Relaxed structures from a DFT study of an adlayer of NH on Si/Ti-terminated Ti5Si3(0001)

They can include metastable forms and reference structures, such as a clean host or a free molecule. Learned potentials proposed many of the starting structures, and made any amorphous part.

A slab (H18N18Si36Ti54, net moment 1 μB), relaxed in rev-vdW-DF2 with the first 48 atoms held:
126
Lattice="12.894 0 0 -6.447 11.1665 0 0 0 25" pbc="T T F"
Si 6.447 0.807 6
Si 2.525 1.458 6
Si 10.369 1.458 6
Ti 0 1.858 6
Ti 4.838 2.793 6
Ti 8.056 2.793 6
Si 0 4.529 6
Si 3.922 5.18 6
Si 8.972 5.18 6
Ti 6.447 5.58 6
Ti -1.609 6.515 6
Ti 1.609 6.515 6
Si 6.447 8.251 6
Si -2.525 8.902 6
Si 2.525 8.902 6
Ti 0 9.303 6
Ti -4.838 10.237 6
Ti 4.838 10.237 6
Ti 4.298 0 7.276
Ti 8.596 0 7.276
Ti -2.149 3.722 7.276
Ti 2.149 3.722 7.276
Ti -4.298 7.444 7.276
Ti 4.298 7.444 7.276
Ti 1.609 0.929 8.552
Ti 11.285 0.929 8.552
Ti 6.447 1.864 8.552
Si 3.922 2.264 8.552
Si 8.972 2.264 8.552
Si 0 2.915 8.552
Ti 4.838 4.651 8.552
Ti 8.056 4.651 8.552
Ti 0 5.586 8.552
Si -2.525 5.987 8.552
Si 2.525 5.987 8.552
Si 6.447 6.637 8.552
Ti -1.609 8.373 8.552
Ti 1.609 8.373 8.552
Ti 6.447 9.308 8.552
Si -3.922 9.709 8.552
Si 3.922 9.709 8.552
Si 0 10.36 8.552
Ti 4.298 0 9.829
Ti 8.596 0 9.829
Ti -2.149 3.722 9.829
Ti 2.149 3.722 9.829
Ti -4.298 7.444 9.829
Ti 4.298 7.444 9.829
Si 6.474 0.864 11.019
Si -0.022 4.475 11.024
Ti 4.793 10.212 11.048
Si 10.381 1.455 11.105
Ti -0.01 1.74 11.078
Ti 4.782 2.792 11.063
Ti 8.115 2.798 11.084
Si 3.866 5.175 11.076
Ti -1.587 6.51 11.082
Ti 1.517 6.546 11.113
Si 6.475 8.23 11.117
Si -2.51 8.916 11.094
Si 2.504 8.917 11.104
Ti 0.011 9.395 11.095
Ti -4.775 10.24 11.101
Si 2.52 1.463 11.17
Si 9.015 5.207 11.191
Ti 6.432 5.541 11.179
Ti 8.607 0.13 12.439
Ti 4.215 7.428 12.358
Ti 4.558 0.071 12.47
Ti -1.888 3.561 12.52
Ti 1.838 3.632 12.464
Ti -4.248 7.571 12.736
Si 3.738 2.328 13.41
Ti 6.338 2.315 13.356
Si 2.608 5.773 13.398
Ti -1.275 8.131 13.398
Si 3.88 9.722 13.443
Ti 6.483 9.792 13.372
Si -2.378 5.812 13.545
Si 0.213 10.181 13.543
Ti 4.831 4.682 13.562
Ti 7.836 4.744 13.607
Si 6.266 6.742 13.553
Ti 1.657 8.118 13.595
Si -3.916 10.185 13.61
Ti 11.234 1.033 13.696
Si 8.984 2.454 13.654
Ti 1.252 1.339 13.943
N 6.036 0.499 14.148
N 3.309 0.68 14.113
N 7.082 8.088 14.239
N 3.516 8.196 14.189
N -3.012 8.83 14.182
N 9.301 0.817 14.258
Ti 0.109 5.431 14.264
N 8.972 6.159 14.299
N 1.057 3.446 14.367
N 4.995 10.363 14.608
N 4.802 2.979 14.666
N 7.715 3.054 14.719
N 0.121 8.895 14.705
N 6.294 5.432 14.769
N 1.711 6.436 14.828
N -1.359 6.667 14.772
N -5.191 10.582 14.757
Si -0.655 3.128 14.906
H 3.941 7.824 15.039
H 5.689 0.482 15.117
H 3.652 0.594 15.081
H 8.969 0.454 15.154
H 1.67 3.61 15.186
H 7.462 8.048 15.189
H -3.153 8.565 15.169
N -0.422 1.481 15.281
H 8.899 6.524 15.251
H 4.979 10.27 15.626
H 4.775 2.873 15.685
H 7.58 3.04 15.732
H -1.678 6.713 15.747
H 0.068 8.763 15.716
H 6.261 5.536 15.789
H 2.065 6.448 15.79
H -5.221 10.383 15.76
N -0.617 4.438 15.99
H -0.414 0.919 16.131
H -1.485 4.779 16.415

A slab (H18N18Si36Ti54, net moment 1.4 μB), relaxed in rev-vdW-DF2 with the first 48 atoms held:
126
Lattice="12.894 0 0 -6.447 11.1665 0 0 0 25" pbc="T T F"
Si 6.447 0.807 6
Si 2.525 1.458 6
Si 10.369 1.458 6
Ti 0 1.858 6
Ti 4.838 2.793 6
Ti 8.056 2.793 6
Si 0 4.529 6
Si 3.922 5.18 6
Si 8.972 5.18 6
Ti 6.447 5.58 6
Ti -1.609 6.515 6
Ti 1.609 6.515 6
Si 6.447 8.251 6
Si -2.525 8.902 6
Si 2.525 8.902 6
Ti 0 9.303 6
Ti -4.838 10.237 6
Ti 4.838 10.237 6
Ti 4.298 0 7.276
Ti 8.596 0 7.276
Ti -2.149 3.722 7.276
Ti 2.149 3.722 7.276
Ti -4.298 7.444 7.276
Ti 4.298 7.444 7.276
Ti 1.609 0.929 8.552
Ti 11.285 0.929 8.552
Ti 6.447 1.864 8.552
Si 3.922 2.264 8.552
Si 8.972 2.264 8.552
Si 0 2.915 8.552
Ti 4.838 4.651 8.552
Ti 8.056 4.651 8.552
Ti 0 5.586 8.552
Si -2.525 5.987 8.552
Si 2.525 5.987 8.552
Si 6.447 6.637 8.552
Ti -1.609 8.373 8.552
Ti 1.609 8.373 8.552
Ti 6.447 9.308 8.552
Si -3.922 9.709 8.552
Si 3.922 9.709 8.552
Si 0 10.36 8.552
Ti 4.298 0 9.829
Ti 8.596 0 9.829
Ti -2.149 3.722 9.829
Ti 2.149 3.722 9.829
Ti -4.298 7.444 9.829
Ti 4.298 7.444 9.829
Si 2.507 1.481 11.039
Si 2.466 8.873 11.023
Ti -0.047 1.771 11.09
Ti 4.881 2.733 11.101
Ti 8.014 2.871 11.145
Si 0.026 4.466 11.08
Si 3.939 5.138 11.126
Si 8.954 5.265 11.141
Ti 1.651 6.438 11.075
Si 6.461 8.31 11.089
Si -2.568 8.898 11.144
Ti -0.056 9.341 11.078
Ti 4.754 10.213 11.117
Ti -4.796 10.258 11.054
Si 6.572 0.791 11.234
Si 10.291 1.454 11.156
Ti 6.411 5.733 11.224
Ti -1.57 6.507 11.174
Ti 4.318 0.124 12.291
Ti 10.719 3.733 12.315
Ti 4.254 7.525 12.31
Ti 2.274 10.909 12.639
Ti 2.404 3.519 12.673
Ti 8.527 7.523 12.768
Ti 1.34 8.228 13.325
Ti 6.487 9.815 13.331
Ti 5.226 4.312 13.429
Si 2.511 5.988 13.402
Ti 1.401 1.048 13.474
Si -0.049 3.122 13.462
Ti 7.867 4.623 13.489
Ti 0.014 5.623 13.521
Ti -1.445 8.165 13.527
Si -3.864 9.995 13.49
Si -0.06 10.422 13.454
Ti 11.262 1.044 13.686
Si -2.497 5.76 13.683
Ti 6.965 1.815 13.992
Si 4.231 2.004 14.02
Si 6 6.816 13.955
Si 9.432 2.77 14.077
N 5.134 0.43 14.237
N 9.1 1.017 14.195
N 3.428 4.76 14.176
N 7.097 8.083 14.25
Si 4.133 9.31 14.156
N -3.18 8.631 14.279
N 8.847 6.106 14.351
N 2.467 9.548 14.376
N 2.624 2.208 14.536
N 1.402 6.598 14.63
N 4.477 7.613 14.55
N -0.134 9.119 14.648
N -5.054 10.604 14.645
N -0.099 1.847 14.716
N 6.298 5.355 14.786
N -1.337 6.536 14.774
N 5.41 2.89 14.905
N 5.128 10.504 14.86
N 8.106 3.196 15.102
H 3.165 4.496 15.13
H 3.815 7.075 15.118
H -1.572 11.154 15.129
H 9.079 0.67 15.166
H 7.46 8.187 15.203
H -3.42 8.363 15.237
H 2.108 9.959 15.243
H 8.701 6.459 15.299
H 2.346 2.683 15.4
H 1.473 6.703 15.647
H 0.092 9.105 15.647
H 0.009 1.982 15.726
H -5.048 10.549 15.667
H 6.253 5.173 15.792
H -1.314 6.53 15.799
H 5.552 10.507 15.789
H 5.417 3.12 15.901
H 7.984 3.721 15.966

A slab (H18N18Si36Ti54, net moment 1.3 μB), relaxed in rev-vdW-DF2 with the first 48 atoms held:
126
Lattice="12.894 0 0 -6.447 11.1665 0 0 0 25" pbc="T T F"
Si 6.447 0.807 6
Si 2.525 1.458 6
Si 10.369 1.458 6
Ti 0 1.858 6
Ti 4.838 2.793 6
Ti 8.056 2.793 6
Si 0 4.529 6
Si 3.922 5.18 6
Si 8.972 5.18 6
Ti 6.447 5.58 6
Ti -1.609 6.515 6
Ti 1.609 6.515 6
Si 6.447 8.251 6
Si -2.525 8.902 6
Si 2.525 8.902 6
Ti 0 9.303 6
Ti -4.838 10.237 6
Ti 4.838 10.237 6
Ti 4.298 0 7.276
Ti 8.596 0 7.276
Ti -2.149 3.722 7.276
Ti 2.149 3.722 7.276
Ti -4.298 7.444 7.276
Ti 4.298 7.444 7.276
Ti 1.609 0.929 8.552
Ti 11.285 0.929 8.552
Ti 6.447 1.864 8.552
Si 3.922 2.264 8.552
Si 8.972 2.264 8.552
Si 0 2.915 8.552
Ti 4.838 4.651 8.552
Ti 8.056 4.651 8.552
Ti 0 5.586 8.552
Si -2.525 5.987 8.552
Si 2.525 5.987 8.552
Si 6.447 6.637 8.552
Ti -1.609 8.373 8.552
Ti 1.609 8.373 8.552
Ti 6.447 9.308 8.552
Si -3.922 9.709 8.552
Si 3.922 9.709 8.552
Si 0 10.36 8.552
Ti 4.298 0 9.829
Ti 8.596 0 9.829
Ti -2.149 3.722 9.829
Ti 2.149 3.722 9.829
Ti -4.298 7.444 9.829
Ti 4.298 7.444 9.829
Ti 6.444 5.593 10.998
Ti 4.889 10.26 10.988
Si 6.476 0.783 11.097
Si 10.355 1.414 11.088
Si 2.545 1.494 11.103
Ti -0.012 1.821 11.065
Ti 4.867 2.798 11.139
Ti 8.053 2.767 11.105
Si 0.016 4.483 11.064
Si 8.925 5.2 11.146
Ti -1.645 6.441 11.127
Ti 1.579 6.537 11.073
Si 6.473 8.248 11.114
Si -2.54 8.85 11.109
Si 2.53 8.931 11.116
Ti -0.02 9.285 11.103
Ti -4.759 10.225 11.058
Si 3.909 5.239 11.156
Ti 10.639 3.625 12.317
Ti -2.053 11.156 12.365
Ti 4.328 7.734 12.51
Ti 2.197 11.13 12.458
Ti 2.181 3.762 12.643
Ti 8.532 7.434 12.775
Ti 1.338 1.002 13.444
Ti 0.102 5.655 13.426
Si -3.956 9.924 13.443
Si 3.971 2.199 13.525
Si -0.168 3.107 13.516
Ti 5.018 4.599 13.52
Si 2.667 6.204 13.517
Ti -1.262 8.036 13.494
Ti 6.377 9.515 13.483
Ti 6.501 1.83 13.583
Ti 7.917 4.59 13.551
Si -2.444 5.703 13.639
Si 0.046 10.301 13.569
Ti 11.29 0.854 13.696
Si 9.125 2.29 13.708
Ti 1.807 8.543 13.907
N -3.023 8.663 14.146
N 5.32 0.301 14.207
N 9.414 0.605 14.21
N 2.46 2.299 14.331
N 3.207 4.761 14.27
N 8.897 6.05 14.339
N 7.219 7.947 14.408
N 1.348 6.661 14.604
Si 5.827 6.918 14.555
N -5.066 10.555 14.622
N -0.15 1.771 14.713
N 5.132 2.893 14.651
N 7.833 2.867 14.734
N -1.311 6.441 14.76
N -0.049 9.001 14.766
N 6.36 5.272 14.862
Si 4.183 8.868 15.018
N 5.168 10.323 14.955
H 9.109 0.11 15.056
H 4.885 0.204 15.128
H 2.287 2.751 15.23
H 2.919 4.516 15.217
H -3.145 8.481 15.151
H 8.749 6.393 15.29
H 7.699 8.151 15.294
H 1.336 6.697 15.627
N 2.586 9.177 15.569
H -5.093 10.505 15.643
H -0.029 1.852 15.727
H 5.081 2.879 15.677
H 7.743 2.951 15.75
H 6.373 4.869 15.805
H -1.253 6.39 15.78
H -0.073 9.114 15.784
H 5.657 10.58 15.819
N 5.002 7.615 15.964
H 2.287 9.441 16.51
H 4.407 7.036 16.56

A slab (H21N21Si36Ti54, net moment 1.5 μB), relaxed in rev-vdW-DF2 with the first 48 atoms held:
132
Lattice="12.894 0 0 -6.447 11.1665 0 0 0 25" pbc="T T F"
Si 6.447 0.807 6
Si 2.525 1.458 6
Si 10.369 1.458 6
Ti 0 1.858 6
Ti 4.838 2.793 6
Ti 8.056 2.793 6
Si 0 4.529 6
Si 3.922 5.18 6
Si 8.972 5.18 6
Ti 6.447 5.58 6
Ti -1.609 6.515 6
Ti 1.609 6.515 6
Si 6.447 8.251 6
Si -2.525 8.902 6
Si 2.525 8.902 6
Ti 0 9.303 6
Ti -4.838 10.237 6
Ti 4.838 10.237 6
Ti 4.298 0 7.276
Ti 8.596 0 7.276
Ti -2.149 3.722 7.276
Ti 2.149 3.722 7.276
Ti -4.298 7.444 7.276
Ti 4.298 7.444 7.276
Ti 1.609 0.929 8.552
Ti 11.285 0.929 8.552
Ti 6.447 1.864 8.552
Si 3.922 2.264 8.552
Si 8.972 2.264 8.552
Si 0 2.915 8.552
Ti 4.838 4.651 8.552
Ti 8.056 4.651 8.552
Ti 0 5.586 8.552
Si -2.525 5.987 8.552
Si 2.525 5.987 8.552
Si 6.447 6.637 8.552
Ti -1.609 8.373 8.552
Ti 1.609 8.373 8.552
Ti 6.447 9.308 8.552
Si -3.922 9.709 8.552
Si 3.922 9.709 8.552
Si 0 10.36 8.552
Ti 4.298 0 9.829
Ti 8.596 0 9.829
Ti -2.149 3.722 9.829
Ti 2.149 3.722 9.829
Ti -4.298 7.444 9.829
Ti 4.298 7.444 9.829
Ti -0.016 1.794 11.01
Ti 4.904 2.818 10.982
Ti 8.08 2.805 11.044
Ti 6.43 5.517 11.01
Ti -1.543 6.541 10.982
Ti 1.633 6.528 11.044
Ti -0.016 9.238 11.009
Ti -4.814 10.249 11.044
Ti 4.904 10.263 10.982
Si 6.483 0.784 11.08
Si 0.036 4.506 11.08
Si 6.483 8.228 11.08
Si 10.342 1.449 11.157
Si 2.532 1.512 11.158
Si 3.895 5.171 11.157
Si 8.978 5.234 11.158
Si -2.552 8.893 11.157
Si 2.532 8.956 11.159
Ti 4.393 0.061 12.366
Ti -2.055 3.784 12.366
Ti 4.392 7.506 12.366
Ti 1.93 3.623 12.812
Ti 8.377 7.346 12.813
Ti 1.93 11.067 12.813
Ti 6.391 2.045 13.417
Ti -0.057 5.767 13.417
Ti 6.39 9.489 13.417
Si 9.078 2.446 13.496
Si 2.63 6.169 13.495
Si -3.818 9.892 13.495
Ti 11.391 0.836 13.571
Ti 1.376 0.955 13.556
Ti 4.944 4.558 13.57
Ti 7.823 4.676 13.555
Ti -1.503 8.281 13.57
Ti 1.376 8.399 13.556
N 9.553 0.905 14.165
N 3.107 4.628 14.165
N -3.34 8.351 14.166
N 7.025 0.408 14.41
N 0.578 4.131 14.409
N 7.026 7.853 14.41
Si 4.028 1.464 14.558
N 2.438 2.136 14.646
N 7.804 2.977 14.599
Si -0.859 3.167 14.585
Si -2.419 5.187 14.557
N 8.884 5.859 14.644
N 1.356 6.699 14.599
Si 5.589 6.888 14.585
Si 4.028 8.908 14.559
N 2.438 9.58 14.647
N -5.091 10.422 14.599
Si -0.858 10.611 14.585
N 5.112 2.843 14.785
N -1.336 6.565 14.784
N 5.111 10.287 14.785
N -0.246 1.564 14.944
N 6.202 5.285 14.943
N -0.246 9.008 14.944
H 9.457 0.671 15.155
H 3.01 4.394 15.155
H -3.44 8.117 15.156
H 7.521 0.65 15.277
H 1.074 4.373 15.276
H 7.52 8.095 15.277
H 2.038 2.536 15.499
H 8.482 6.256 15.497
H 2.038 9.979 15.5
H 7.882 3.016 15.622
H 1.432 6.737 15.621
H -5.014 10.461 15.622
N 4.475 0.203 15.742
H 5.527 2.981 15.713
N -1.972 3.925 15.741
H -0.923 6.703 15.713
N 4.476 7.646 15.741
H 5.526 10.425 15.713
H -0.169 1.148 15.876
H 6.279 4.868 15.875
H -0.168 8.591 15.875
H 4.715 0.402 16.718
H -1.733 4.125 16.718
H 4.715 7.845 16.718

A slab (H21N21Si36Ti54, net moment 1.9 μB), relaxed in rev-vdW-DF2 with the first 48 atoms held:
132
Lattice="12.894 0 0 -6.447 11.1665 0 0 0 25" pbc="T T F"
Si 6.447 0.807 6
Si 2.525 1.458 6
Si 10.369 1.458 6
Ti 0 1.858 6
Ti 4.838 2.793 6
Ti 8.056 2.793 6
Si 0 4.529 6
Si 3.922 5.18 6
Si 8.972 5.18 6
Ti 6.447 5.58 6
Ti -1.609 6.515 6
Ti 1.609 6.515 6
Si 6.447 8.251 6
Si -2.525 8.902 6
Si 2.525 8.902 6
Ti 0 9.303 6
Ti -4.838 10.237 6
Ti 4.838 10.237 6
Ti 4.298 0 7.276
Ti 8.596 0 7.276
Ti -2.149 3.722 7.276
Ti 2.149 3.722 7.276
Ti -4.298 7.444 7.276
Ti 4.298 7.444 7.276
Ti 1.609 0.929 8.552
Ti 11.285 0.929 8.552
Ti 6.447 1.864 8.552
Si 3.922 2.264 8.552
Si 8.972 2.264 8.552
Si 0 2.915 8.552
Ti 4.838 4.651 8.552
Ti 8.056 4.651 8.552
Ti 0 5.586 8.552
Si -2.525 5.987 8.552
Si 2.525 5.987 8.552
Si 6.447 6.637 8.552
Ti -1.609 8.373 8.552
Ti 1.609 8.373 8.552
Ti 6.447 9.308 8.552
Si -3.922 9.709 8.552
Si 3.922 9.709 8.552
Si 0 10.36 8.552
Ti 4.298 0 9.829
Ti 8.596 0 9.829
Ti -2.149 3.722 9.829
Ti 2.149 3.722 9.829
Ti -4.298 7.444 9.829
Ti 4.298 7.444 9.829
Ti 4.922 2.78 10.95
Ti -0.022 1.775 11.016
Ti 6.462 5.599 11.024
Ti -1.5 6.577 11.018
Ti -0.046 9.263 10.983
Si 6.493 0.757 11.131
Ti 8.082 2.791 11.101
Si 0.021 4.497 11.082
Si 3.954 5.099 11.078
Si 9.023 5.228 11.084
Si 6.494 8.239 11.099
Si 2.444 8.908 11.114
Ti -4.831 10.309 11.093
Si 10.344 1.407 11.159
Si 2.499 1.578 11.249
Ti 1.715 6.437 11.198
Si -2.568 8.939 11.177
Ti 4.744 10.109 11.194
Ti 4.252 7.386 12.234
Ti -2.097 3.766 12.37
Ti 4.332 0.357 12.502
Ti 2.124 3.813 12.552
Ti -4.257 7.403 12.76
Ti 2.034 11.051 12.79
Ti 4.943 4.157 13.429
Ti 7.969 4.592 13.43
Si 6.287 6.504 13.362
Ti 1.128 8.233 13.362
Ti 6.578 9.672 13.39
Ti 11.434 0.792 13.506
Ti -1.534 8.179 13.546
Ti 6.504 1.904 13.602
Si 9.143 2.384 13.592
Ti -0.049 5.548 13.552
Si -3.758 10.056 13.596
Si 2.733 6.239 13.893
Si 3.995 9.181 13.92
Ti 1.52 1.405 14.034
N 7.004 7.88 14.127
N 0.782 3.728 14.215
N 3.238 4.62 14.23
N 2.358 9.531 14.245
N 9.652 0.872 14.269
N -3.307 8.499 14.271
N 4.041 7.4 14.407
N 7.157 0.304 14.47
Si -0.866 3.105 14.54
Si -2.431 5.164 14.55
N 6.268 5.207 14.516
N 8.898 5.886 14.595
Si -0.791 10.58 14.558
N 7.875 2.959 14.675
N 1.296 6.634 14.726
N 5.139 10.16 14.746
N -5.06 10.596 14.667
N -1.352 6.543 14.767
N -0.237 8.944 14.845
N 5.183 2.735 14.925
Si 4.054 1.377 14.983
N -0.327 1.52 15.041
H 1.29 3.899 15.095
H 3.044 4.122 15.113
H 4.751 7.08 15.075
H 7.289 7.849 15.112
H 9.512 0.604 15.247
H -3.485 8.246 15.245
H 2.091 9.788 15.2
H 7.663 0.481 15.345
H 8.495 6.295 15.444
H 6.33 5.198 15.538
N 2.551 1.958 15.618
H 7.933 3.071 15.693
N -1.858 3.951 15.725
H -0.948 6.696 15.698
H 1.222 6.851 15.725
H -5.037 10.481 15.688
H 5.546 3.12 15.806
H -0.162 8.574 15.8
H 5.312 10.22 15.755
N 4.692 0.017 15.902
H -0.444 1.071 15.952
H 2.265 1.784 16.585
H -1.711 4.041 16.732
H 4.963 0.043 16.888

A slab (H21N21Si36Ti54, net moment 2.1 μB), relaxed in rev-vdW-DF2 with the first 48 atoms held:
132
Lattice="12.894 0 0 -6.447 11.1665 0 0 0 25" pbc="T T F"
Si 6.447 0.807 6
Si 2.525 1.458 6
Si 10.369 1.458 6
Ti 0 1.858 6
Ti 4.838 2.793 6
Ti 8.056 2.793 6
Si 0 4.529 6
Si 3.922 5.18 6
Si 8.972 5.18 6
Ti 6.447 5.58 6
Ti -1.609 6.515 6
Ti 1.609 6.515 6
Si 6.447 8.251 6
Si -2.525 8.902 6
Si 2.525 8.902 6
Ti 0 9.303 6
Ti -4.838 10.237 6
Ti 4.838 10.237 6
Ti 4.298 0 7.276
Ti 8.596 0 7.276
Ti -2.149 3.722 7.276
Ti 2.149 3.722 7.276
Ti -4.298 7.444 7.276
Ti 4.298 7.444 7.276
Ti 1.609 0.929 8.552
Ti 11.285 0.929 8.552
Ti 6.447 1.864 8.552
Si 3.922 2.264 8.552
Si 8.972 2.264 8.552
Si 0 2.915 8.552
Ti 4.838 4.651 8.552
Ti 8.056 4.651 8.552
Ti 0 5.586 8.552
Si -2.525 5.987 8.552
Si 2.525 5.987 8.552
Si 6.447 6.637 8.552
Ti -1.609 8.373 8.552
Ti 1.609 8.373 8.552
Ti 6.447 9.308 8.552
Si -3.922 9.709 8.552
Si 3.922 9.709 8.552
Si 0 10.36 8.552
Ti 4.298 0 9.829
Ti 8.596 0 9.829
Ti -2.149 3.722 9.829
Ti 2.149 3.722 9.829
Ti -4.298 7.444 9.829
Ti 4.298 7.444 9.829
Ti -0.007 1.742 11.003
Ti 4.938 2.795 10.95
Si 0.007 4.475 11.043
Ti -1.518 6.555 11.015
Ti -0.018 9.271 10.993
Si 6.512 0.757 11.131
Ti 8.082 2.804 11.108
Si 3.919 5.108 11.101
Si 8.984 5.242 11.117
Ti 1.64 6.463 11.066
Si 6.504 8.272 11.1
Si 2.463 8.908 11.103
Ti -4.788 10.301 11.081
Si 10.348 1.426 11.162
Si 2.522 1.539 11.162
Ti 6.414 5.674 11.192
Si -2.538 8.927 11.171
Ti 4.752 10.137 11.196
Ti 4.255 7.413 12.242
Ti -2.077 3.803 12.379
Ti 4.343 0.417 12.496
Ti 2.044 3.649 12.518
Ti -4.249 7.432 12.786
Ti 2.158 11.044 12.796
Ti 6.689 9.751 13.337
Si 2.539 5.981 13.386
Ti 1.296 8.278 13.428
Ti 11.494 0.853 13.494
Ti 4.993 4.158 13.462
Ti 7.962 4.642 13.494
Ti -0.009 5.538 13.493
Ti -1.444 8.153 13.528
Ti 6.545 1.9 13.59
Si 9.162 2.413 13.579
Si -3.671 10.072 13.597
Si 6.07 6.707 13.776
Si 4.177 9.273 13.916
Ti 1.552 1.389 14.107
N 3.231 4.535 14.075
N 0.777 3.744 14.247
N 7.163 7.97 14.176
N 9.716 0.927 14.29
N -3.196 8.515 14.256
N 2.541 9.511 14.347
N 7.236 0.281 14.408
N 4.527 7.542 14.356
Si -0.724 10.573 14.506
Si -0.86 3.132 14.587
Si -2.391 5.197 14.561
N 6.266 5.24 14.648
N 8.944 5.934 14.61
N 1.437 6.594 14.592
N 7.887 2.975 14.671
N 5.291 10.292 14.709
N -4.956 10.601 14.694
N -1.254 6.533 14.768
N -0.133 8.94 14.817
N 5.231 2.738 14.937
Si 4.106 1.379 14.988
H 3.025 4.128 15.001
N -0.296 1.564 15.095
H 1.305 3.922 15.113
H 3.938 7.081 15.058
H 7.452 8.089 15.153
H -3.352 8.258 15.234
H 7.716 0.467 15.297
H 9.572 0.693 15.278
H 2.282 9.838 15.282
H 8.534 6.347 15.453
H 1.506 6.595 15.616
N 2.617 1.964 15.666
H 7.95 3.078 15.69
H 6.292 5.117 15.666
H -0.831 6.694 15.69
H 5.521 10.309 15.706
H -4.936 10.421 15.706
H 5.613 3.099 15.82
N -1.871 3.974 15.752
H -0.087 8.582 15.779
N 4.776 0.004 15.867
H -0.484 1.096 15.983
H 2.349 1.735 16.628
H -1.714 4.086 16.756
H -1.411 11.16 16.856

A slab (H22N22Si36Ti54, net moment 0.5 μB), relaxed in rev-vdW-DF2 with the first 48 atoms held:
134
Lattice="12.894 0 0 -6.447 11.1665 0 0 0 25" pbc="T T F"
Si 6.447 0.807 6
Si 2.525 1.458 6
Si 10.369 1.458 6
Ti 0 1.858 6
Ti 4.838 2.793 6
Ti 8.056 2.793 6
Si 0 4.529 6
Si 3.922 5.18 6
Si 8.972 5.18 6
Ti 6.447 5.58 6
Ti -1.609 6.515 6
Ti 1.609 6.515 6
Si 6.447 8.251 6
Si -2.525 8.902 6
Si 2.525 8.902 6
Ti 0 9.303 6
Ti -4.838 10.237 6
Ti 4.838 10.237 6
Ti 4.298 0 7.276
Ti 8.596 0 7.276
Ti -2.149 3.722 7.276
Ti 2.149 3.722 7.276
Ti -4.298 7.444 7.276
Ti 4.298 7.444 7.276
Ti 1.609 0.929 8.552
Ti 11.285 0.929 8.552
Ti 6.447 1.864 8.552
Si 3.922 2.264 8.552
Si 8.972 2.264 8.552
Si 0 2.915 8.552
Ti 4.838 4.651 8.552
Ti 8.056 4.651 8.552
Ti 0 5.586 8.552
Si -2.525 5.987 8.552
Si 2.525 5.987 8.552
Si 6.447 6.637 8.552
Ti -1.609 8.373 8.552
Ti 1.609 8.373 8.552
Ti 6.447 9.308 8.552
Si -3.922 9.709 8.552
Si 3.922 9.709 8.552
Si 0 10.36 8.552
Ti 4.298 0 9.829
Ti 8.596 0 9.829
Ti -2.149 3.722 9.829
Ti 2.149 3.722 9.829
Ti -4.298 7.444 9.829
Ti 4.298 7.444 9.829
Ti 4.887 2.805 10.948
Ti 6.407 5.519 10.898
Si 10.34 1.457 10.979
Ti -0.005 1.833 11.035
Ti 8.002 2.846 10.992
Ti 1.571 6.552 10.983
Ti 4.872 10.223 10.99
Si 6.474 0.812 11.069
Si 2.517 1.496 11.144
Si 3.86 5.151 11.067
Si 8.93 5.226 11.127
Ti -1.604 6.484 11.109
Si 2.567 8.899 11.1
Si 0.048 4.489 11.202
Si 6.398 8.145 11.238
Si -2.518 8.917 11.168
Ti 0.019 9.37 11.204
Ti -4.859 10.195 11.195
Ti 4.271 0.188 12.379
Ti 10.799 3.561 12.53
Ti 4.184 7.189 12.518
Ti 8.531 7.513 12.545
Ti 8.606 0.18 12.669
Ti 2.478 3.647 12.833
Ti 11.546 0.678 13.312
Si 4.024 9.596 13.321
Ti 6.245 2.036 13.375
Si 0.093 2.779 13.405
Si 8.6 2.873 13.416
Si -2.727 5.859 13.351
Ti 1.735 8.249 13.433
Ti 7.311 5.12 13.479
Ti -1.271 8.126 13.64
Si -0.182 10.469 13.644
Ti 1.619 0.91 13.716
Ti -0.078 5.631 13.693
Si -3.895 9.817 13.674
N 9.856 1.717 13.888
N 9.362 4.416 14.039
N 3.477 0.026 14.241
N -0.902 3.916 14.243
N -3.15 8.407 14.204
Ti 6.351 8.866 14.164
N 2.487 9.864 14.175
N 7.287 0.588 14.251
N 1.623 4.885 14.438
N 7.536 6.967 14.418
N 3.257 7.143 14.39
Si 4.113 1.575 14.521
N 0.45 7.388 14.5
N -0.047 1.46 14.635
N 2.652 2.459 14.586
N 7.241 3.307 14.579
Si 3.268 5.426 14.621
N 5.005 10.287 14.635
N -1.754 6.35 14.691
N -5.228 10.2 14.723
H 9.987 1.682 14.92
H 9.575 4.352 15.047
H 8.369 7.104 15.003
H -1.306 3.671 15.15
H 3.8 7.647 15.099
H 2.546 10.166 15.15
H 7.701 0.589 15.19
H 1.329 4.3 15.229
H -3.27 8.174 15.195
N -0.808 9.652 15.171
H 2.377 2.839 15.496
H 7.605 3.327 15.546
H 0.519 7.217 15.512
Si 6.301 6.404 15.572
H -1.604 10.153 15.579
H 4.726 10.352 15.621
H -0.098 1.537 15.657
Ti 5.398 4.059 15.687
H -1.886 6.299 15.706
H -5.122 10.373 15.73
N 5.117 2.04 15.831
N 5.748 7.98 15.892
H -0.119 9.394 15.88
H 5.884 1.407 16.067
N 3.793 4.958 16.226
H 4.996 8.227 16.54
N 6.688 5.214 16.741
H 3.598 5.566 17.026
H 6.652 5.337 17.756
